Relaxed structures from a DFT study of Ni on Ge's site at the 30° Shockley partial in Ge (Fd-3m)

They can include metastable forms and reference structures, such as a clean host or a free molecule. Learned potentials proposed many of the starting structures, and made any amorphous part.

The defect in the dipole's cell (Ge575Ni, charge -2), relaxed in r2SCAN:
576
Lattice="21.4749 -19.7064 0.976 20.3655 19.7064 -0.8394 0 0 16.0607" pbc="T T T"
Ge 12.51 9.42 -0.338
Ge 28.776 10.252 -0.274
Ge 17.228 6.144 -0.162
Ge 26.509 6.954 -0.174
Ge 19.524 9.418 -0.151
Ge 26.478 9.406 -0.192
Ge 14.85 10.237 -0.221
Ge 14.866 12.707 -0.204
Ge 17.285 3.686 -0.09
Ge 24.267 3.681 -0.062
Ge 24.201 6.136 -0.127
Ge 19.55 6.959 -0.131
Ge 21.846 10.234 -0.144
Ge 21.846 12.694 -0.118
Ge 17.204 13.526 -0.132
Ge 24.164 13.512 -0.143
Ge 17.252 15.992 -0.054
Ge 24.196 15.97 -0.08
Ge 21.961 2.861 -0.042
Ge 19.597 16.809 -0.03
Ge 19.761 -0.414 0.092
Ge 15.202 0.404 0.076
Ge 22.063 0.405 0.077
Ge 29.267 0.434 0.106
Ge 19.898 -2.869 0.196
Ge 12.936 -0.429 0.155
Ge 12.97 -2.9 0.287
Ge 26.92 -2.853 0.288
Ge 29.323 -6.961 0.429
Ge 10.747 -6.3 0.46
Ge 31.65 -6.104 0.524
Ge 10.739 -3.894 0.458
Ge 31.668 -3.62 0.486
Ge 8.41 -7.024 0.585
Ge 6.134 -2.895 0.7
Ge 34.032 -2.833 0.774
Ge 6.192 -0.409 0.874
Ge 3.933 0.426 0.971
Ge 33.965 -0.362 1.059
Ge 41.244 -0.423 1.115
Ge 38.947 0.417 1.17
Ge 4.224 2.884 1.198
Ge 6.595 3.685 1.279
Ge 6.643 6.152 1.366
Ge 34.527 3.812 1.478
Ge 34.599 6.233 1.534
Ge 8.993 6.937 1.579
Ge 11.342 10.269 1.641
Ge 13.713 6.135 1.747
Ge 29.976 7.003 1.683
Ge 29.948 9.441 1.699
Ge 9.595 -0.652 1.793
Ge 32.361 2.724 1.794
Ge 11.435 2.809 1.753
Ge 13.757 3.669 1.833
Ge 27.686 6.139 1.818
Ge 16.042 6.959 1.828
Ge 16.026 9.423 1.802
Ge 25.318 10.224 1.823
Ge 25.312 12.675 1.844
Ge 18.469 2.862 1.942
Ge 25.45 2.864 1.943
Ge 27.751 3.682 1.885
Ge 20.721 6.137 1.887
Ge 23.035 6.952 1.879
Ge 23.005 9.408 1.86
Ge 18.355 10.241 1.852
Ge 18.363 12.704 1.877
Ge 20.692 13.52 1.897
Ge 25.584 0.408 2.038
Ge 20.783 3.68 1.951
Ge 20.736 15.981 1.968
Ge 23.062 16.805 1.951
Ge 16.296 -0.419 2.137
Ge 23.28 -0.414 2.069
Ge 11.747 0.382 2.135
Ge 18.598 0.408 2.097
Ge 18.747 -16.815 2.18
Ge 21.071 -15.989 2.162
Ge 21.13 -13.529 2.242
Ge 21.084 -3.684 2.212
Ge 16.426 -2.874 2.226
Ge 23.397 -2.868 2.22
Ge 30.523 -0.318 2.225
Ge 16.533 -12.665 2.299
Ge 23.456 -12.711 2.259
Ge 16.536 -10.221 2.331
Ge 23.479 -10.249 2.294
Ge 18.844 -9.406 2.289
Ge 25.808 -9.434 2.344
Ge 18.823 -6.954 2.279
Ge 25.807 -6.969 2.327
Ge 14.174 -6.163 2.346
Ge 21.135 -6.139 2.268
Ge 14.132 -3.709 2.292
Ge 28.125 -3.672 2.324
Ge 28.134 -6.141 2.41
Ge 9.579 -3.009 2.432
Ge 30.445 -2.791 2.433
Ge 30.489 -10.283 2.511
Ge 11.898 -9.459 2.457
Ge 11.883 -7.021 2.48
Ge 32.827 -6.953 2.571
Ge 7.254 -6.218 2.612
Ni 32.597 0.562 2.575
Ge 7.273 -3.779 2.653
Ge 35.168 -6.141 2.757
Ge 35.189 -3.667 2.814
Ge 7.569 0.374 2.798
Ge 37.546 -2.863 2.919
Ge 2.811 -0.427 2.971
Ge 0.524 0.417 3.026
Ge 37.639 -0.379 3.096
Ge 35.302 0.488 3.162
Ge 7.797 2.822 3.268
Ge 35.666 2.931 3.428
Ge 31.148 3.852 3.645
Ge 10.175 6.079 3.624
Ge 33.426 7.015 3.562
Ge 10.171 3.582 3.685
Ge 31.099 6.259 3.699
Ge 12.511 6.938 3.726
Ge 12.512 9.422 3.678
Ge 28.794 10.234 3.737
Ge 26.52 6.96 3.829
Ge 26.484 9.412 3.819
Ge 14.847 10.251 3.792
Ge 14.855 12.728 3.806
Ge 14.955 2.853 3.886
Ge 28.915 2.872 3.892
Ge 17.28 3.678 3.927
Ge 24.272 3.679 3.943
Ge 17.222 6.138 3.853
Ge 24.212 6.135 3.884
Ge 19.546 6.956 3.884
Ge 19.524 9.417 3.861
Ge 21.846 10.234 3.869
Ge 21.854 12.695 3.892
Ge 17.195 13.538 3.878
Ge 24.175 13.513 3.868
Ge 17.233 16.006 3.948
Ge 24.217 15.973 3.928
Ge 28.964 0.394 4.012
Ge 21.967 2.862 3.968
Ge 19.576 16.818 3.982
Ge 19.81 -0.412 4.094
Ge 26.684 -0.413 4.086
Ge 15.08 0.401 4.124
Ge 22.112 0.406 4.074
Ge 22.205 -16.818 4.162
Ge 17.613 -15.972 4.211
Ge 24.547 -15.99 4.189
Ge 17.602 -3.692 4.234
Ge 19.906 -2.868 4.207
Ge 12.77 -0.455 4.233
Ge 17.665 -13.516 4.285
Ge 24.612 -13.528 4.27
Ge 19.978 -12.697 4.258
Ge 26.953 -12.718 4.339
Ge 19.994 -10.239 4.293
Ge 15.367 -9.417 4.348
Ge 22.313 -9.425 4.298
Ge 15.348 -6.969 4.342
Ge 22.298 -6.966 4.286
Ge 24.619 -6.153 4.316
Ge 17.655 -6.145 4.288
Ge 24.577 -3.695 4.251
Ge 12.972 -2.902 4.309
Ge 26.892 -2.865 4.284
Ge 13.069 -10.264 4.434
Ge 26.983 -10.249 4.366
Ge 29.333 -6.953 4.445
Ge 29.322 -9.435 4.49
Ge 10.7 -6.172 4.484
Ge 10.683 -3.709 4.49
Ge 31.678 -3.614 4.483
Ge 8.407 -7.025 4.601
Ge 31.669 -6.1 4.55
Ge 6.178 -2.927 4.705
Ge 34.047 -2.831 4.84
Ge 6.389 -0.46 4.819
Ge 4.085 0.406 4.931
Ge 32.181 0.658 4.888
Ge 41.137 -0.41 5.124
Ge 34.32 -0.389 5.236
Ge 38.821 0.426 5.163
Ge 4.246 2.875 5.198
Ge 6.609 3.676 5.273
Ge 6.653 6.147 5.37
Ge 34.551 3.781 5.471
Ge 34.578 6.215 5.55
Ge 32.256 2.987 5.623
Ge 9 6.936 5.59
Ge 29.962 7.014 5.74
Ge 29.944 9.45 5.744
Ge 11.346 10.267 5.66
Ge 11.405 2.792 5.783
Ge 13.704 6.123 5.766
Ge 27.672 6.152 5.839
Ge 16.036 6.952 5.842
Ge 16.024 9.42 5.81
Ge 25.317 10.221 5.837
Ge 13.742 3.651 5.854
Ge 27.726 3.696 5.879
Ge 20.724 6.136 5.898
Ge 23.038 6.951 5.888
Ge 23.005 9.406 5.872
Ge 18.355 10.239 5.862
Ge 18.366 12.704 5.88
Ge 25.307 12.671 5.864
Ge 20.696 13.521 5.903
Ge 30.237 -0.354 6.009
Ge 18.475 2.861 5.954
Ge 25.433 2.864 5.964
Ge 20.786 3.679 5.962
Ge 20.743 15.982 5.966
Ge 23.071 16.808 5.953
Ge 16.333 -0.42 6.103
Ge 23.247 -0.416 6.118
Ge 18.626 0.407 6.078
Ge 25.542 0.407 6.091
Ge 18.725 -16.815 6.2
Ge 21.057 -15.99 6.184
Ge 21.075 -3.688 6.23
Ge 16.431 -2.875 6.233
Ge 23.388 -2.872 6.236
Ge 21.122 -13.529 6.258
Ge 16.52 -12.682 6.309
Ge 23.449 -12.707 6.278
Ge 16.524 -10.233 6.345
Ge 23.477 -10.244 6.31
Ge 18.835 -9.416 6.307
Ge 18.814 -6.962 6.299
Ge 25.805 -6.964 6.34
Ge 21.127 -6.145 6.287
Ge 14.138 -3.712 6.313
Ge 28.107 -3.665 6.334
Ge 11.577 0.357 6.258
Ge 11.896 -9.461 6.444
Ge 25.808 -9.43 6.361
Ge 11.886 -7.025 6.444
Ge 14.179 -6.165 6.354
Ge 28.135 -6.136 6.419
Ge 30.433 -2.796 6.409
Ge 30.493 -10.284 6.525
Ge 32.835 -6.955 6.594
Ge 7.247 -6.225 6.633
Ge 9.547 -2.999 6.581
Ge 7.251 -3.788 6.7
Ge 35.176 -6.147 6.792
Ge 35.207 -3.671 6.863
Ge 2.859 -0.421 6.911
Ge 7.388 0.411 6.918
Ge 37.567 -2.875 6.955
Ge 0.561 0.418 6.968
Ge 37.705 -0.402 7.208
Ge 9.526 -0.646 7.254
Ge 35.401 0.458 7.319
Ge 7.761 2.844 7.3
Ge 35.636 2.922 7.46
Ge 10.166 6.081 7.643
Ge 33.425 7.018 7.583
Ge 10.152 3.588 7.707
Ge 31.153 3.718 7.708
Ge 31.13 6.175 7.716
Ge 12.507 6.934 7.743
Ge 12.515 9.417 7.692
Ge 26.475 9.409 7.838
Ge 14.853 10.236 7.807
Ge 28.773 10.254 7.755
Ge 14.875 12.707 7.821
Ge 14.972 2.852 7.898
Ge 28.871 2.896 7.901
Ge 17.289 3.683 7.939
Ge 17.231 6.141 7.864
Ge 24.198 6.136 7.903
Ge 19.553 6.958 7.897
Ge 26.504 6.959 7.85
Ge 19.526 9.419 7.874
Ge 21.848 10.234 7.883
Ge 21.847 12.694 7.906
Ge 17.214 13.521 7.893
Ge 24.165 13.512 7.883
Ge 24.196 15.971 7.945
Ge 29.053 0.446 8.01
Ge 21.956 2.86 7.988
Ge 24.26 3.681 7.963
Ge 17.269 15.984 7.962
Ge 19.61 16.809 7.995
Ge 19.761 -0.415 8.123
Ge 26.757 -0.409 8.094
Ge 15.206 0.404 8.108
Ge 22.062 0.404 8.105
Ge 22.219 -16.819 8.166
Ge 17.596 -15.98 8.235
Ge 24.561 -15.994 8.19
Ge 19.897 -2.87 8.226
Ge 12.938 -0.429 8.187
Ge 17.652 -13.521 8.304
Ge 24.619 -13.531 8.276
Ge 19.972 -12.704 8.276
Ge 26.961 -12.726 8.348
Ge 19.992 -10.244 8.309
Ge 22.312 -9.425 8.315
Ge 22.3 -6.965 8.301
Ge 17.641 -6.146 8.305
Ge 24.623 -6.149 8.331
Ge 17.592 -3.69 8.252
Ge 24.575 -3.688 8.266
Ge 12.97 -2.9 8.317
Ge 26.896 -2.864 8.305
Ge 26.986 -10.253 8.378
Ge 15.359 -9.425 8.365
Ge 15.335 -6.975 8.36
Ge 13.048 -10.242 8.451
Ge 29.323 -9.435 8.503
Ge 29.328 -6.95 8.458
Ge 10.746 -6.3 8.492
Ge 10.739 -3.894 8.49
Ge 31.661 -3.593 8.497
Ge 8.408 -7.021 8.618
Ge 31.663 -6.09 8.559
Ge 6.134 -2.897 8.726
Ge 34.034 -2.826 8.882
Ge 6.186 -0.41 8.893
Ge 3.926 0.426 8.986
Ge 41.279 -0.423 9.121
Ge 38.996 0.418 9.166
Ge 4.224 2.883 9.223
Ge 34.245 -0.373 9.35
Ge 6.596 3.684 9.306
Ge 6.645 6.152 9.395
Ge 34.558 3.769 9.522
Ge 34.578 6.209 9.57
Ge 8.995 6.937 9.609
Ge 29.959 7.018 9.722
Ge 29.941 9.455 9.737
Ge 11.347 10.267 9.669
Ge 9.589 -0.651 9.821
Ge 11.436 2.808 9.783
Ge 32.252 3.007 9.763
Ge 13.715 6.13 9.777
Ge 16.033 9.412 9.825
Ge 13.758 3.666 9.864
Ge 27.722 3.7 9.919
Ge 20.721 6.137 9.919
Ge 27.67 6.154 9.853
Ge 16.046 6.951 9.854
Ge 23.036 6.952 9.912
Ge 23.004 9.408 9.891
Ge 18.36 10.235 9.879
Ge 25.317 10.225 9.856
Ge 18.372 12.698 9.903
Ge 25.309 12.677 9.875
Ge 20.699 13.517 9.925
Ge 18.471 2.863 9.975
Ge 25.429 2.866 9.978
Ge 20.785 3.68 9.985
Ge 20.747 15.976 9.994
Ge 23.069 16.805 9.979
Ge 23.262 -0.415 10.113
Ge 30.089 -0.389 10.097
Ge 18.604 0.408 10.132
Ge 25.559 0.409 10.084
Ge 18.754 -16.815 10.207
Ge 21.077 -15.987 10.191
Ge 21.076 -3.688 10.245
Ge 16.3 -0.418 10.17
Ge 11.743 0.381 10.165
Ge 21.132 -13.527 10.27
Ge 16.52 -12.686 10.332
Ge 23.459 -12.709 10.289
Ge 23.48 -10.247 10.324
Ge 18.835 -9.418 10.321
Ge 18.815 -6.963 10.31
Ge 21.128 -6.146 10.3
Ge 14.132 -3.708 10.323
Ge 16.426 -2.874 10.258
Ge 23.389 -2.871 10.253
Ge 16.523 -10.236 10.361
Ge 25.809 -9.433 10.374
Ge 25.802 -6.968 10.356
Ge 14.173 -6.162 10.377
Ge 28.13 -6.146 10.439
Ge 28.091 -3.678 10.358
Ge 30.412 -2.821 10.442
Ge 32.242 0.647 10.4
Ge 30.492 -10.283 10.54
Ge 11.895 -9.456 10.491
Ge 11.881 -7.018 10.513
Ge 9.576 -3.007 10.462
Ge 32.841 -6.952 10.6
Ge 7.251 -6.216 10.645
Ge 7.269 -3.777 10.684
Ge 35.191 -6.165 10.795
Ge 7.559 0.373 10.824
Ge 35.232 -3.696 10.867
Ge 37.602 -2.894 10.957
Ge 2.826 -0.428 10.995
Ge 0.545 0.416 11.047
Ge 37.89 -0.433 11.169
Ge 35.634 0.401 11.261
Ge 7.795 2.819 11.296
Ge 35.694 2.887 11.473
Ge 33.432 7.01 11.604
Ge 10.169 3.579 11.714
Ge 10.174 6.074 11.653
Ge 31.095 6.288 11.739
Ge 12.514 9.415 11.706
Ge 31.116 3.88 11.756
Ge 12.511 6.931 11.754
Ge 14.854 10.225 11.816
Ge 28.791 10.236 11.777
Ge 14.874 12.692 11.834
Ge 14.955 2.853 11.917
Ge 28.885 2.89 11.927
Ge 17.222 6.138 11.884
Ge 24.211 6.136 11.921
Ge 19.546 6.956 11.916
Ge 26.518 6.962 11.875
Ge 19.524 9.417 11.894
Ge 26.481 9.415 11.855
Ge 21.846 10.234 11.901
Ge 21.854 12.694 11.925
Ge 17.209 13.515 11.913
Ge 24.174 13.514 11.9
Ge 21.969 2.863 12.007
Ge 17.28 3.678 11.959
Ge 24.276 3.679 11.99
Ge 17.262 15.977 11.99
Ge 24.216 15.974 11.961
Ge 19.599 16.807 12.016
Ge 19.816 -0.411 12.135
Ge 26.666 -0.41 12.145
Ge 22.121 0.408 12.126
Ge 28.935 0.419 12.096
Ge 22.214 -16.818 12.189
Ge 17.63 -15.981 12.244
Ge 24.554 -15.989 12.217
Ge 19.906 -2.867 12.241
Ge 15.078 0.401 12.155
Ge 17.667 -13.523 12.318
Ge 24.617 -13.527 12.299
Ge 19.982 -12.702 12.29
Ge 19.993 -10.242 12.324
Ge 22.313 -9.425 12.329
Ge 22.297 -6.966 12.317
Ge 24.619 -6.152 12.348
Ge 17.654 -6.146 12.319
Ge 17.601 -3.692 12.265
Ge 24.572 -3.692 12.284
Ge 12.971 -2.901 12.339
Ge 26.888 -2.862 12.331
Ge 12.768 -0.454 12.263
Ge 26.957 -12.717 12.368
Ge 26.986 -10.246 12.396
Ge 15.366 -9.419 12.38
Ge 15.347 -6.969 12.372
Ge 13.068 -10.265 12.465
Ge 29.325 -9.433 12.519
Ge 29.337 -6.949 12.473
Ge 10.696 -6.168 12.515
Ge 10.68 -3.706 12.52
Ge 31.687 -3.598 12.515
Ge 8.404 -7.021 12.636
Ge 31.675 -6.094 12.569
Ge 6.177 -2.925 12.737
Ge 34.084 -2.856 12.876
Ge 6.386 -0.458 12.853
Ge 4.08 0.405 12.968
Ge 32.335 0.635 12.967
Ge 41.226 -0.425 13.178
Ge 38.947 0.416 13.238
Ge 4.246 2.874 13.23
Ge 34.482 -0.422 13.251
Ge 6.609 3.674 13.302
Ge 6.653 6.145 13.4
Ge 34.592 3.765 13.515
Ge 34.593 6.206 13.584
Ge 8.999 6.933 13.618
Ge 32.296 2.985 13.675
Ge 11.343 10.264 13.683
Ge 11.404 2.791 13.813
Ge 13.702 6.122 13.797
Ge 29.976 7 13.802
Ge 16.024 9.415 13.845
Ge 29.949 9.441 13.779
Ge 13.739 3.65 13.884
Ge 20.722 6.138 13.931
Ge 27.682 6.146 13.88
Ge 16.035 6.949 13.874
Ge 23.036 6.953 13.924
Ge 23.003 9.408 13.906
Ge 18.355 10.235 13.897
Ge 25.315 10.222 13.872
Ge 18.369 12.698 13.923
Ge 25.305 12.672 13.897
Ge 20.698 13.518 13.94
Ge 30.309 -0.349 14.034
Ge 18.473 2.864 13.987
Ge 25.451 2.863 14.009
Ge 20.786 3.681 13.997
Ge 27.75 3.69 13.952
Ge 20.747 15.978 14.009
Ge 23.074 16.808 13.99
Ge 16.33 -0.42 14.133
Ge 18.622 0.41 14.112
Ge 18.751 -16.815 14.235
Ge 21.075 -15.985 14.213
Ge 23.279 -0.411 14.171
Ge 25.589 0.409 14.178
Ge 21.131 -13.525 14.29
Ge 16.529 -12.682 14.342
Ge 23.457 -12.702 14.307
Ge 23.483 -10.24 14.34
Ge 18.839 -9.415 14.338
Ge 18.817 -6.96 14.33
Ge 21.131 -6.142 14.319
Ge 14.137 -3.711 14.343
Ge 21.079 -3.685 14.262
Ge 16.43 -2.875 14.264
Ge 23.393 -2.869 14.274
Ge 11.574 0.356 14.289
Ge 16.527 -10.232 14.376
Ge 25.813 -9.425 14.391
Ge 25.812 -6.958 14.37
Ge 14.178 -6.164 14.384
Ge 28.12 -3.657 14.373
Ge 11.897 -9.458 14.474
Ge 11.885 -7.022 14.472
Ge 28.143 -6.131 14.45
Ge 30.455 -2.801 14.454
Ge 30.491 -10.288 14.555
Ge 32.832 -6.959 14.621
Ge 9.545 -2.997 14.613
Ge 7.245 -6.222 14.666
Ge 7.249 -3.785 14.733
Ge 35.185 -6.188 14.804
Ge 35.224 -3.731 14.885
Ge 37.575 -2.894 14.975
Ge 2.872 -0.423 14.964
Ge 0.579 0.414 15.037
Ge 7.385 0.412 14.953
Ge 37.761 -0.423 15.223
Ge 9.525 -0.645 15.287
Ge 7.76 2.845 15.332
Ge 35.471 0.43 15.355
Ge 35.657 2.909 15.518
Ge 33.436 7.023 15.614
Ge 10.152 3.588 15.737
Ge 10.165 6.082 15.674
Ge 31.257 3.647 15.843
Ge 31.166 6.119 15.757
Ge 12.505 6.937 15.773
Ge 14.969 2.853 15.929
Ge 28.947 2.871 15.948
Ge 22.223 -16.82 16.202
Ge 24.563 -15.994 16.223
Ge 26.897 -0.392 16.163
Ge 17.606 -15.98 16.261
Ge 17.662 -13.52 16.336
Ge 24.619 -13.532 16.309
Ge 19.978 -12.7 16.306
Ge 19.998 -10.24 16.34
Ge 22.318 -9.42 16.345
Ge 22.31 -6.959 16.332
Ge 17.644 -6.144 16.335
Ge 17.594 -3.689 16.281
Ge 24.594 -3.677 16.296
Ge 26.959 -12.728 16.378
Ge 26.983 -10.257 16.409
Ge 15.363 -9.423 16.396
Ge 15.337 -6.973 16.389
Ge 24.634 -6.141 16.364
Ge 13.052 -10.24 16.475
Ge 29.318 -9.442 16.532
